Relaxed surfaces of CrFePO5 (Pnnm)

Miller indices refer to the conventional cell with roughly a = 7.9 Å, b = 8.2 Å, c = 5.9 Å. A slab's termination, or an adsorbate's site, needn't be the most stable one. Unless it was free, the lattice is the bulk crystal's, which may come from another functional.

A (101) slab with OH added as an adsorbate (Cr16Fe16HO81P16, net moment 1 μB), relaxed in r2SCAN+U with the first 44 atoms held:
130
Lattice="12.9657 0 0 2.5041 12.7249 0 0 0 23.0519" pbc="T T F"
O 5.427 2.803 5.977
O 10.284 4.787 5.986
O 13.165 9.164 5.981
O 5.053 11.149 5.984
O 4.661 0.355 6.148
O 2.503 10.869 6.15
O 7.734 4.507 6.15
O 12.397 6.717 6.152
Cr 5.843 4.535 6.807
Cr 12.066 4.857 6.812
Cr 13.578 10.897 6.809
Cr 6.836 11.22 6.81
P 5.24 1.571 6.858
P 9.037 4.838 6.865
P 12.974 7.933 6.864
P 3.806 11.201 6.863
O 6.621 1.156 7.444
O 11.797 3.055 7.435
O 4.027 4.624 7.433
O 6.569 9.419 7.435
O 11.762 10.986 7.434
Fe 10.273 12.202 7.446
Fe 12.703 1.361 7.456
Fe 2.538 5.84 7.452
O 8.893 6.268 7.463
O 14.351 7.516 7.458
Fe 7.474 7.724 7.456
O 3.662 12.63 7.461
O 11.207 0.123 7.87
O 1.035 4.612 7.867
O 5.981 6.484 7.869
O 8.771 10.976 7.867
O 4.296 1.948 8.074
O 9.225 3.832 8.076
O 12.026 8.312 8.076
O 3.995 10.196 8.075
O 8.873 0.837 8.403
O 1.294 2.185 8.392
O 6.234 3.815 8.433
O 11.432 5.376 8.439
O 3.647 7.204 8.393
O 9.03 8.549 8.393
O 13.969 10.177 8.435
O 6.203 11.74 8.437
Fe 2.74 0.713 8.511
Fe 7.715 2.544 8.523
Fe 10.473 7.075 8.516
Fe 2.485 8.908 8.515
P 10.214 0.464 9.02
P 1.178 3.57 9.013
Cr 4.487 3.724 9.044
Cr 10.996 3.678 9.049
P 4.986 6.831 9.015
P 8.921 9.935 9.015
Cr 5.779 10.044 9.049
Cr 12.224 10.087 9.051
O 10.633 1.74 9.823
O 2.51 3.747 9.812
O 5.415 8.104 9.815
O 10.251 10.105 9.815
O 12.905 3.674 9.93
O 4.852 5.592 9.931
O 7.681 10.043 9.933
O 12.59 11.95 9.936
O 2.775 0.682 10.619
O 7.643 2.582 10.642
O 10.489 7.013 10.618
O 2.463 8.96 10.623
O 5.074 2.53 10.713
O 9.936 4.498 10.741
O 12.852 8.879 10.735
O 4.808 10.891 10.783
Cr 3.12 2.55 11.48
Cr 9.557 2.564 11.521
P 6.39 2.654 11.546
P 10.36 5.776 11.537
Cr 4.377 8.948 11.512
Cr 10.865 8.885 11.498
P 14.183 9.053 11.536
P 5.194 12.188 11.563
Fe 12.858 3.706 12.04
Fe 4.884 5.543 12.031
Fe 7.662 10.111 12.045
Fe 12.617 11.895 12.047
O 9.137 0.863 12.124
O 1.379 2.441 12.111
O 3.935 7.251 12.107
O 9.118 8.797 12.113
O 6.274 4.008 12.239
O 11.705 5.41 12.151
O 14.074 10.438 12.164
O 6.56 11.889 12.189
O 11.342 2.427 12.48
O 3.313 4.32 12.46
O 6.149 8.807 12.482
O 11.074 10.64 12.468
O 6.502 1.546 12.63
O 9.364 6.111 12.684
O 14.33 8.005 12.678
O 4.189 12.504 12.708
O 6.47 6.355 13.049
O 3.607 1.661 13.082
O 8.747 3.162 13.138
Fe 7.863 4.87 13.096
O 13.957 5.096 13.106
Fe 12.819 6.778 13.091
O 11.325 7.977 13.108
O 3.571 9.569 13.121
Fe 2.672 11.265 13.09
O 8.771 11.474 13.093
O 14.217 12.719 13.076
Fe 5.054 0.431 13.392
P 11.554 1.417 13.683
Cr 1.785 1.727 13.737
P 2.378 4.691 13.683
Cr 3.297 7.764 13.734
P 6.33 7.777 13.674
Cr 9.509 8.067 13.737
P 10.135 11.024 13.691
Cr 8.525 1.351 13.769
O 12.86 1.761 14.39
O 2.957 5.905 14.394
O 7.629 8.085 14.4
O 10.765 12.213 14.399
O 10.312 1.453 14.57
O 2.207 3.454 14.565
O 5.081 7.814 14.551
O 9.93 9.79 14.564
O 5.143 0.433 15.215
H 4.758 1.178 15.685

A (101) slab with O added as an adsorbate (Cr16Fe16O81P16), relaxed in r2SCAN+U with the first 44 atoms held:
129
Lattice="12.9657 0 0 2.5041 12.7249 0 0 0 23.0519" pbc="T T F"
O 5.427 2.803 5.977
O 10.284 4.787 5.986
O 13.165 9.164 5.981
O 5.053 11.149 5.984
O 4.661 0.355 6.148
O 2.503 10.869 6.15
O 7.734 4.507 6.15
O 12.397 6.717 6.152
Cr 5.843 4.535 6.807
Cr 12.066 4.857 6.812
Cr 13.578 10.897 6.809
Cr 6.836 11.22 6.81
P 5.24 1.571 6.858
P 9.037 4.838 6.865
P 12.974 7.933 6.864
P 3.806 11.201 6.863
O 6.621 1.156 7.444
O 11.797 3.055 7.435
O 4.027 4.624 7.433
O 6.569 9.419 7.435
O 11.762 10.986 7.434
Fe 10.273 12.202 7.446
Fe 12.703 1.361 7.456
Fe 2.538 5.84 7.452
O 8.893 6.268 7.463
O 14.351 7.516 7.458
Fe 7.474 7.724 7.456
O 3.662 12.63 7.461
O 11.207 0.123 7.87
O 1.035 4.612 7.867
O 5.981 6.484 7.869
O 8.771 10.976 7.867
O 4.296 1.948 8.074
O 9.225 3.832 8.076
O 12.026 8.312 8.076
O 3.995 10.196 8.075
O 8.873 0.837 8.403
O 1.294 2.185 8.392
O 6.234 3.815 8.433
O 11.432 5.376 8.439
O 3.647 7.204 8.393
O 9.03 8.549 8.393
O 13.969 10.177 8.435
O 6.203 11.74 8.437
Fe 2.74 0.714 8.51
Fe 7.714 2.544 8.525
Fe 10.473 7.074 8.517
Fe 2.485 8.908 8.515
P 10.214 0.465 9.02
P 1.177 3.57 9.013
Cr 4.487 3.724 9.044
Cr 10.996 3.678 9.049
P 4.986 6.831 9.015
P 8.92 9.935 9.014
Cr 5.779 10.044 9.049
Cr 12.225 10.087 9.051
O 10.633 1.74 9.823
O 2.509 3.746 9.814
O 5.415 8.104 9.815
O 10.25 10.106 9.816
O 12.905 3.672 9.931
O 4.853 5.592 9.931
O 7.68 10.042 9.931
O 12.59 11.951 9.937
O 2.768 0.686 10.618
O 7.642 2.58 10.648
O 10.491 7.013 10.619
O 2.465 8.96 10.622
O 5.073 2.53 10.713
O 9.936 4.499 10.741
O 12.854 8.882 10.735
O 4.808 10.892 10.783
Cr 3.119 2.553 11.481
Cr 9.56 2.565 11.523
P 10.361 5.777 11.538
Cr 4.378 8.949 11.511
Cr 10.867 8.886 11.498
P 14.186 9.057 11.535
P 6.388 2.653 11.55
P 5.196 12.19 11.559
Fe 12.862 3.707 12.041
Fe 4.886 5.544 12.032
Fe 7.662 10.107 12.04
Fe 12.622 11.899 12.047
O 9.141 0.865 12.128
O 1.384 2.439 12.124
O 3.936 7.253 12.108
O 9.12 8.796 12.113
O 6.273 4.005 12.245
O 11.706 5.41 12.151
O 14.08 10.444 12.158
O 6.571 11.896 12.169
O 11.345 2.43 12.482
O 3.317 4.321 12.459
O 6.15 8.807 12.48
O 11.078 10.643 12.47
O 6.495 1.543 12.634
O 9.366 6.111 12.685
O 14.331 8.012 12.68
O 4.203 12.502 12.716
O 6.473 6.355 13.05
O 3.616 1.667 13.086
O 8.751 3.164 13.14
Fe 7.863 4.87 13.101
O 13.963 5.103 13.094
Fe 12.822 6.78 13.088
O 11.327 7.979 13.107
O 3.573 9.572 13.12
Fe 2.677 11.27 13.091
O 8.769 11.468 13.09
O 14.223 12.723 13.076
Fe 5.035 0.433 13.384
P 11.559 1.42 13.684
P 2.38 4.696 13.68
Cr 3.298 7.768 13.735
P 6.331 7.777 13.673
Cr 9.512 8.066 13.737
P 10.135 11.024 13.689
Cr 8.53 1.355 13.774
Cr 1.793 1.736 13.756
O 12.864 1.764 14.391
O 2.958 5.911 14.39
O 7.631 8.088 14.398
O 10.75 12.218 14.404
O 10.317 1.453 14.572
O 2.202 3.464 14.565
O 5.083 7.817 14.551
O 9.931 9.791 14.564
O 5.056 0.44 15.179

A (101) slab with O added as an adsorbate (Cr16Fe16O81P16, net moment 2 μB), relaxed in r2SCAN+U with the first 44 atoms held:
129
Lattice="12.9657 0 0 2.5041 12.7249 0 0 0 23.0519" pbc="T T F"
O 5.427 2.803 5.977
O 10.284 4.787 5.986
O 13.165 9.164 5.981
O 5.053 11.149 5.984
O 4.661 0.355 6.148
O 2.503 10.869 6.15
O 7.734 4.507 6.15
O 12.397 6.717 6.152
Cr 5.843 4.535 6.807
Cr 12.066 4.857 6.812
Cr 13.578 10.897 6.809
Cr 6.836 11.22 6.81
P 5.24 1.571 6.858
P 9.037 4.838 6.865
P 12.974 7.933 6.864
P 3.806 11.201 6.863
O 6.621 1.156 7.444
O 11.797 3.055 7.435
O 4.027 4.624 7.433
O 6.569 9.419 7.435
O 11.762 10.986 7.434
Fe 10.273 12.202 7.446
Fe 12.703 1.361 7.456
Fe 2.538 5.84 7.452
O 8.893 6.268 7.463
O 14.351 7.516 7.458
Fe 7.474 7.724 7.456
O 3.662 12.63 7.461
O 11.207 0.123 7.87
O 1.035 4.612 7.867
O 5.981 6.484 7.869
O 8.771 10.976 7.867
O 4.296 1.948 8.074
O 9.225 3.832 8.076
O 12.026 8.312 8.076
O 3.995 10.196 8.075
O 8.873 0.837 8.403
O 1.294 2.185 8.392
O 6.234 3.815 8.433
O 11.432 5.376 8.439
O 3.647 7.204 8.393
O 9.03 8.549 8.393
O 13.969 10.177 8.435
O 6.203 11.74 8.437
Fe 2.741 0.715 8.499
Fe 7.715 2.545 8.523
Fe 10.473 7.074 8.52
Fe 2.485 8.908 8.515
P 10.214 0.464 9.022
P 1.178 3.57 9.013
Cr 4.485 3.726 9.041
Cr 10.996 3.677 9.05
P 4.987 6.83 9.015
P 8.921 9.935 9.015
Cr 5.782 10.044 9.05
Cr 12.224 10.087 9.051
O 10.631 1.738 9.826
O 2.508 3.747 9.815
O 5.417 8.104 9.814
O 10.251 10.104 9.817
O 12.906 3.67 9.934
O 4.854 5.592 9.931
O 7.682 10.041 9.934
O 12.589 11.95 9.938
O 2.743 0.697 10.601
O 7.64 2.596 10.644
O 10.483 7.008 10.625
O 2.464 8.963 10.624
O 5.063 2.546 10.685
O 9.935 4.489 10.746
O 12.851 8.883 10.74
O 4.838 10.89 10.79
Cr 3.132 2.546 11.482
P 6.373 2.634 11.532
Cr 9.555 2.556 11.534
P 10.36 5.768 11.542
Cr 4.385 8.944 11.51
Cr 10.858 8.886 11.503
P 14.184 9.051 11.538
P 5.223 12.203 11.544
Fe 12.876 3.694 12.046
Fe 4.892 5.528 12.031
Fe 7.666 10.126 12.046
O 9.146 0.853 12.14
O 1.403 2.427 12.143
O 3.944 7.246 12.102
O 9.112 8.801 12.123
Fe 12.618 11.883 12.052
O 6.634 11.955 12.096
O 11.706 5.402 12.153
O 14.077 10.433 12.175
O 6.254 3.957 12.283
O 6.484 1.454 12.532
O 11.351 2.427 12.489
O 3.32 4.314 12.461
O 6.159 8.808 12.48
O 11.045 10.649 12.473
O 9.361 6.097 12.69
O 14.332 7.998 12.675
O 4.251 12.478 12.727
O 6.479 6.348 13.03
O 3.657 1.634 13.08
Fe 7.855 4.846 13.101
O 13.963 5.086 13.108
Fe 12.822 6.77 13.087
O 11.325 7.974 13.107
O 3.577 9.562 13.118
Fe 2.695 11.267 13.074
O 14.24 12.717 13.058
O 8.739 3.138 13.154
O 8.748 11.486 13.16
Fe 5.089 0.426 13.35
P 11.578 1.408 13.681
P 2.386 4.684 13.685
Cr 3.301 7.755 13.728
P 6.336 7.767 13.664
Cr 9.509 8.055 13.739
P 10.131 11.023 13.717
Cr 8.546 1.328 13.795
Cr 1.827 1.714 13.766
O 12.883 1.744 14.389
O 2.958 5.904 14.391
O 7.632 8.07 14.399
O 10.787 12.193 14.429
O 5.088 7.801 14.541
O 10.337 1.433 14.575
O 2.221 3.45 14.57
O 9.927 9.778 14.574
O 5.413 0.748 14.884

A (101) slab with O added as an adsorbate (Cr16Fe16O81P16), relaxed in r2SCAN+U with the first 44 atoms held:
129
Lattice="12.9657 0 0 2.5041 12.7249 0 0 0 23.0519" pbc="T T F"
O 5.427 2.803 5.977
O 10.284 4.787 5.986
O 13.165 9.164 5.981
O 5.053 11.149 5.984
O 4.661 0.355 6.148
O 2.503 10.869 6.15
O 7.734 4.507 6.15
O 12.397 6.717 6.152
Cr 5.843 4.535 6.807
Cr 12.066 4.857 6.812
Cr 13.578 10.897 6.809
Cr 6.836 11.22 6.81
P 5.24 1.571 6.858
P 9.037 4.838 6.865
P 12.974 7.933 6.864
P 3.806 11.201 6.863
O 6.621 1.156 7.444
O 11.797 3.055 7.435
O 4.027 4.624 7.433
O 6.569 9.419 7.435
O 11.762 10.986 7.434
Fe 10.273 12.202 7.446
Fe 12.703 1.361 7.456
Fe 2.538 5.84 7.452
O 8.893 6.268 7.463
O 14.351 7.516 7.458
Fe 7.474 7.724 7.456
O 3.662 12.63 7.461
O 11.207 0.123 7.87
O 1.035 4.612 7.867
O 5.981 6.484 7.869
O 8.771 10.976 7.867
O 4.296 1.948 8.074
O 9.225 3.832 8.076
O 12.026 8.312 8.076
O 3.995 10.196 8.075
O 8.873 0.837 8.403
O 1.294 2.185 8.392
O 6.234 3.815 8.433
O 11.432 5.376 8.439
O 3.647 7.204 8.393
O 9.03 8.549 8.393
O 13.969 10.177 8.435
O 6.203 11.74 8.437
Fe 2.741 0.715 8.499
Fe 7.715 2.544 8.523
Fe 10.473 7.074 8.519
Fe 2.484 8.908 8.516
P 10.214 0.465 9.021
P 1.179 3.57 9.014
Cr 4.488 3.724 9.045
Cr 10.996 3.679 9.049
P 4.986 6.83 9.015
P 8.92 9.935 9.013
Cr 5.779 10.044 9.048
Cr 12.224 10.088 9.051
O 10.634 1.74 9.822
O 2.51 3.743 9.818
O 5.414 8.104 9.814
O 10.249 10.106 9.816
O 12.907 3.672 9.933
O 4.852 5.592 9.931
O 7.679 10.042 9.93
O 12.589 11.951 9.938
O 2.737 0.696 10.603
O 7.649 2.595 10.634
O 10.49 7.02 10.622
O 2.454 8.967 10.624
O 5.074 2.528 10.708
O 9.937 4.505 10.74
O 12.843 8.887 10.739
O 4.81 10.891 10.777
Cr 3.125 2.54 11.485
Cr 9.561 2.569 11.52
P 6.395 2.651 11.541
P 10.36 5.781 11.539
Cr 4.372 8.949 11.508
Cr 10.855 8.895 11.502
P 14.176 9.059 11.539
P 5.197 12.197 11.541
Fe 12.869 3.703 12.045
Fe 4.884 5.539 12.032
Fe 7.654 10.12 12.035
O 9.139 0.869 12.124
O 1.394 2.434 12.14
O 3.932 7.252 12.103
O 9.107 8.806 12.117
O 6.601 11.931 12.101
Fe 12.608 11.898 12.054
O 6.273 4.004 12.237
O 11.704 5.411 12.154
O 14.065 10.442 12.171
O 11.349 2.432 12.48
O 3.322 4.309 12.467
O 6.146 8.817 12.477
O 11.031 10.663 12.466
O 6.52 1.531 12.603
O 9.363 6.116 12.686
O 14.324 8.009 12.679
O 4.224 12.484 12.718
O 6.47 6.363 13.038
O 11.719 -0.001 13.07
O 3.625 1.633 13.098
O 8.749 3.168 13.133
Fe 7.858 4.871 13.095
O 13.965 5.1 13.092
Fe 12.815 6.781 13.089
O 11.32 7.989 13.11
O 3.566 9.57 13.115
Fe 2.676 11.273 13.082
O 8.729 11.489 13.135
Fe 5.043 0.416 13.377
P 11.556 1.42 13.683
P 2.38 4.692 13.682
Cr 3.293 7.766 13.731
P 6.326 7.782 13.667
Cr 9.504 8.071 13.739
P 10.115 11.039 13.707
Cr 8.508 1.362 13.763
Cr 1.799 1.731 13.772
O 12.862 1.759 14.394
O 2.957 5.909 14.388
O 7.624 8.093 14.396
O 10.754 12.223 14.408
O 5.079 7.818 14.544
O 10.309 1.452 14.563
O 2.2 3.464 14.571
O 9.916 9.798 14.57
O 5.266 0.653 14.967

A (101) slab with O2H added as an adsorbate (Cr16Fe16HO82P16, net moment 1 μB), relaxed in r2SCAN+U with the first 44 atoms held:
131
Lattice="12.9657 0 0 2.5041 12.7249 0 0 0 23.0519" pbc="T T F"
O 5.427 2.803 5.977
O 10.284 4.787 5.986
O 13.165 9.164 5.981
O 5.053 11.149 5.984
O 4.661 0.355 6.148
O 2.503 10.869 6.15
O 7.734 4.507 6.15
O 12.397 6.717 6.152
Cr 5.843 4.535 6.807
Cr 12.066 4.857 6.812
Cr 13.578 10.897 6.809
Cr 6.836 11.22 6.81
P 5.24 1.571 6.858
P 9.037 4.838 6.865
P 12.974 7.933 6.864
P 3.806 11.201 6.863
O 6.621 1.156 7.444
O 11.797 3.055 7.435
O 4.027 4.624 7.433
O 6.569 9.419 7.435
O 11.762 10.986 7.434
Fe 10.273 12.202 7.446
Fe 12.703 1.361 7.456
Fe 2.538 5.84 7.452
O 8.893 6.268 7.463
O 14.351 7.516 7.458
Fe 7.474 7.724 7.456
O 3.662 12.63 7.461
O 11.207 0.123 7.87
O 1.035 4.612 7.867
O 5.981 6.484 7.869
O 8.771 10.976 7.867
O 4.296 1.948 8.074
O 9.225 3.832 8.076
O 12.026 8.312 8.076
O 3.995 10.196 8.075
O 8.873 0.837 8.403
O 1.294 2.185 8.392
O 6.234 3.815 8.433
O 11.432 5.376 8.439
O 3.647 7.204 8.393
O 9.03 8.549 8.393
O 13.969 10.177 8.435
O 6.203 11.74 8.437
Fe 2.738 0.713 8.525
Fe 7.72 2.546 8.499
Fe 10.475 7.075 8.512
Fe 2.484 8.908 8.516
P 10.215 0.463 9.022
P 1.178 3.57 9.015
Cr 4.484 3.725 9.039
Cr 10.996 3.676 9.049
P 4.986 6.832 9.015
P 8.921 9.935 9.014
Cr 5.783 10.045 9.052
Cr 12.224 10.09 9.052
O 10.638 1.737 9.822
O 2.51 3.739 9.821
O 5.415 8.105 9.816
O 10.251 10.104 9.812
O 12.906 3.672 9.933
O 4.851 5.593 9.931
O 7.683 10.046 9.937
O 12.587 11.947 9.936
O 2.803 0.679 10.646
O 7.653 2.613 10.602
O 10.484 7 10.613
O 2.466 8.968 10.626
O 5.066 2.542 10.683
O 9.934 4.489 10.737
O 12.854 8.877 10.731
O 4.842 10.895 10.812
Cr 3.126 2.544 11.505
Cr 9.561 2.556 11.528
P 6.395 2.671 11.489
P 10.355 5.765 11.533
Cr 10.856 8.872 11.482
Cr 4.38 8.951 11.517
P 14.182 9.063 11.533
P 5.215 12.191 11.599
Fe 12.85 3.689 12.046
Fe 4.881 5.544 12.029
O 9.149 0.864 12.131
O 1.385 2.433 12.127
O 3.933 7.255 12.11
O 9.107 8.787 12.104
Fe 7.663 10.116 12.056
Fe 12.612 11.902 12.06
O 6.263 3.994 12.229
O 11.698 5.398 12.153
O 14.072 10.452 12.152
O 6.576 11.903 12.249
O 11.054 10.614 12.438
O 6.517 1.509 12.515
O 11.334 2.42 12.495
O 3.321 4.314 12.475
O 6.151 8.802 12.487
O 9.354 6.099 12.678
O 14.326 8.02 12.682
O 4.197 12.504 12.733
O 3.619 1.651 13.13
O 8.717 3.148 13.125
Fe 7.85 4.855 13.11
O 13.96 5.098 13.08
O 6.459 6.344 13.058
Fe 12.821 6.775 13.067
O 11.318 7.961 13.09
O 3.57 9.576 13.124
Fe 2.666 11.273 13.097
O 8.771 11.468 13.142
O 14.215 12.715 13.123
Fe 5.132 0.493 13.38
P 11.527 1.418 13.712
P 2.37 4.697 13.683
Cr 3.29 7.771 13.734
P 6.325 7.77 13.678
Cr 9.506 8.039 13.719
P 10.156 10.99 13.687
Cr 8.449 1.339 13.771
Cr 1.771 1.74 13.766
O 12.839 1.778 14.412
O 2.939 5.916 14.393
O 7.628 8.074 14.403
O 10.832 12.157 14.381
O 10.277 1.463 14.585
O 2.183 3.47 14.574
O 5.077 7.817 14.555
O 9.941 9.755 14.559
O 5.716 0.848 15.156
O 6.891 1.703 15.274
H 7.155 1.462 16.175

A (101) slab with O2H added as an adsorbate (Cr16Fe16HO82P16, net moment 1 μB), relaxed in r2SCAN+U with the first 44 atoms held:
131
Lattice="12.9657 0 0 2.5041 12.7249 0 0 0 23.0519" pbc="T T F"
O 5.427 2.803 5.977
O 10.284 4.787 5.986
O 13.165 9.164 5.981
O 5.053 11.149 5.984
O 4.661 0.355 6.148
O 2.503 10.869 6.15
O 7.734 4.507 6.15
O 12.397 6.717 6.152
Cr 5.843 4.535 6.807
Cr 12.066 4.857 6.812
Cr 13.578 10.897 6.809
Cr 6.836 11.22 6.81
P 5.24 1.571 6.858
P 9.037 4.838 6.865
P 12.974 7.933 6.864
P 3.806 11.201 6.863
O 6.621 1.156 7.444
O 11.797 3.055 7.435
O 4.027 4.624 7.433
O 6.569 9.419 7.435
O 11.762 10.986 7.434
Fe 10.273 12.202 7.446
Fe 12.703 1.361 7.456
Fe 2.538 5.84 7.452
O 8.893 6.268 7.463
O 14.351 7.516 7.458
Fe 7.474 7.724 7.456
O 3.662 12.63 7.461
O 11.207 0.123 7.87
O 1.035 4.612 7.867
O 5.981 6.484 7.869
O 8.771 10.976 7.867
O 4.296 1.948 8.074
O 9.225 3.832 8.076
O 12.026 8.312 8.076
O 3.995 10.196 8.075
O 8.873 0.837 8.403
O 1.294 2.185 8.392
O 6.234 3.815 8.433
O 11.432 5.376 8.439
O 3.647 7.204 8.393
O 9.03 8.549 8.393
O 13.969 10.177 8.435
O 6.203 11.74 8.437
Fe 2.74 0.714 8.505
Fe 7.713 2.543 8.528
Fe 10.473 7.074 8.516
Fe 2.485 8.908 8.514
P 10.214 0.465 9.02
P 1.178 3.57 9.013
Cr 4.487 3.724 9.046
Cr 10.997 3.678 9.049
P 4.986 6.83 9.015
P 8.92 9.934 9.013
Cr 5.777 10.045 9.048
Cr 12.224 10.087 9.051
O 10.633 1.74 9.823
O 2.508 3.749 9.813
O 5.416 8.104 9.814
O 10.25 10.105 9.817
O 12.905 3.673 9.931
O 4.853 5.592 9.933
O 7.679 10.04 9.929
O 12.589 11.951 9.937
O 2.747 0.696 10.604
O 10.487 7.017 10.62
O 2.462 8.959 10.622
O 5.075 2.529 10.721
O 7.641 2.577 10.652
O 9.933 4.502 10.743
O 12.851 8.885 10.739
O 4.806 10.892 10.771
Cr 3.115 2.55 11.484
Cr 9.561 2.565 11.523
P 10.36 5.78 11.538
Cr 10.864 8.888 11.5
Cr 4.377 8.952 11.507
P 14.185 9.059 11.537
P 5.205 12.194 11.541
P 6.389 2.653 11.557
Fe 12.864 3.708 12.044
Fe 4.887 5.543 12.037
Fe 7.663 10.118 12.03
Fe 12.624 11.898 12.047
O 9.14 0.864 12.127
O 1.381 2.439 12.129
O 3.94 7.255 12.107
O 9.117 8.804 12.118
O 6.598 11.914 12.105
O 6.278 4.01 12.246
O 11.704 5.413 12.152
O 14.08 10.444 12.162
O 11.346 2.431 12.483
O 3.316 4.324 12.461
O 6.151 8.815 12.477
O 11.072 10.646 12.475
O 6.502 1.548 12.648
O 9.364 6.116 12.687
O 14.33 8.012 12.68
O 4.223 12.491 12.709
O 11.723 -0.001 13.07
O 3.61 1.664 13.083
O 8.755 3.165 13.142
Fe 7.866 4.87 13.101
O 13.961 5.105 13.098
O 6.478 6.365 13.058
Fe 12.822 6.781 13.089
O 11.324 7.981 13.11
O 3.573 9.573 13.116
Fe 2.687 11.277 13.08
O 8.76 11.462 13.122
Fe 5.04 0.428 13.399
P 11.564 1.42 13.683
P 2.379 4.697 13.682
Cr 3.295 7.77 13.731
P 6.329 7.788 13.672
Cr 9.51 8.068 13.738
P 10.137 11.025 13.698
Cr 8.536 1.356 13.773
Cr 1.803 1.73 13.757
O 12.866 1.761 14.394
O 2.956 5.915 14.39
O 7.624 8.117 14.404
O 10.76 12.218 14.408
O 10.32 1.449 14.571
O 2.202 3.466 14.567
O 5.082 7.83 14.551
O 9.933 9.793 14.578
O 6.621 12.213 15.199
O 5.188 0.477 15.28
H 7.079 11.395 15.448

A (101) slab with O2H added as an adsorbate (Cr16Fe16HO82P16, net moment 1 μB), relaxed in r2SCAN+U with the first 44 atoms held:
131
Lattice="12.9657 0 0 2.5041 12.7249 0 0 0 23.0519" pbc="T T F"
O 5.427 2.803 5.977
O 10.284 4.787 5.986
O 13.165 9.164 5.981
O 5.053 11.149 5.984
O 4.661 0.355 6.148
O 2.503 10.869 6.15
O 7.734 4.507 6.15
O 12.397 6.717 6.152
Cr 5.843 4.535 6.807
Cr 12.066 4.857 6.812
Cr 13.578 10.897 6.809
Cr 6.836 11.22 6.81
P 5.24 1.571 6.858
P 9.037 4.838 6.865
P 12.974 7.933 6.864
P 3.806 11.201 6.863
O 6.621 1.156 7.444
O 11.797 3.055 7.435
O 4.027 4.624 7.433
O 6.569 9.419 7.435
O 11.762 10.986 7.434
Fe 10.273 12.202 7.446
Fe 12.703 1.361 7.456
Fe 2.538 5.84 7.452
O 8.893 6.268 7.463
O 14.351 7.516 7.458
Fe 7.474 7.724 7.456
O 3.662 12.63 7.461
O 11.207 0.123 7.87
O 1.035 4.612 7.867
O 5.981 6.484 7.869
O 8.771 10.976 7.867
O 4.296 1.948 8.074
O 9.225 3.832 8.076
O 12.026 8.312 8.076
O 3.995 10.196 8.075
O 8.873 0.837 8.403
O 1.294 2.185 8.392
O 6.234 3.815 8.433
O 11.432 5.376 8.439
O 3.647 7.204 8.393
O 9.03 8.549 8.393
O 13.969 10.177 8.435
O 6.203 11.74 8.437
Fe 2.738 0.712 8.518
Fe 7.715 2.544 8.513
Fe 10.475 7.078 8.487
Fe 2.482 8.906 8.545
P 10.215 0.466 9.018
P 1.184 3.57 9.014
Cr 4.49 3.724 9.049
Cr 11.008 3.678 9.047
P 4.985 6.828 9.018
P 8.908 9.935 9.012
Cr 5.768 10.042 9.05
Cr 12.224 10.088 9.049
O 10.647 1.74 9.814
O 2.514 3.742 9.818
O 5.402 8.101 9.825
O 10.238 10.123 9.808
O 12.91 3.673 9.931
O 4.85 5.59 9.936
O 7.671 10.035 9.932
O 12.593 11.952 9.935
O 2.752 0.661 10.625
O 7.692 2.597 10.621
O 10.446 7.071 10.575
O 5.114 2.529 10.744
O 2.408 8.925 10.679
O 12.814 8.895 10.722
O 4.708 10.864 10.748
O 10.033 4.525 10.75
Cr 3.128 2.538 11.51
Cr 9.612 2.584 11.503
P 6.452 2.694 11.54
P 10.436 5.835 11.495
Cr 4.344 8.922 11.539
Cr 10.828 8.938 11.459
P 5.14 12.144 11.539
P 14.116 9 11.581
Fe 12.891 3.75 12.042
O 11.862 5.572 12.002
Fe 12.629 11.899 12.037
O 9.178 0.889 12.101
O 1.385 2.447 12.132
Fe 4.893 5.529 12.051
O 3.921 7.221 12.145
Fe 7.652 10.067 12.056
O 6.489 11.78 12.14
O 6.348 4.076 12.173
O 9.127 8.801 12.168
O 14.011 10.356 12.276
O 11.04 10.704 12.439
O 11.388 2.449 12.477
O 3.302 4.316 12.492
O 6.136 8.787 12.499
O 6.6 1.644 12.679
O 9.505 6.109 12.703
O 14.219 7.894 12.677
O 4.148 12.475 12.694
O 11.394 8.06 13.017
O 14.22 12.721 13.042
Fe 5.091 0.417 13.099
O 3.598 1.628 13.113
O 8.81 3.206 13.112
Fe 7.94 4.918 13.068
O 6.513 6.354 13.057
Fe 2.645 11.228 13.099
O 8.729 11.465 13.136
O 13.949 5.105 13.197
O 3.543 9.523 13.161
Fe 12.71 6.752 13.35
Cr 8.535 1.402 13.727
P 11.569 1.416 13.669
Cr 1.785 1.704 13.749
P 2.383 4.671 13.735
P 6.375 7.769 13.691
P 10.126 11.056 13.686
Cr 3.34 7.718 13.795
Cr 9.637 8.051 13.789
O 12.867 1.727 14.401
O 7.681 8.085 14.401
O 10.713 12.276 14.385
O 10.322 1.454 14.546
O 2.989 5.87 14.451
O 2.211 3.424 14.597
O 5.128 7.791 14.582
O 9.994 9.826 14.57
O 11.959 6.356 15.051
O 10.747 7.094 15.366
H 10.4 6.554 16.086
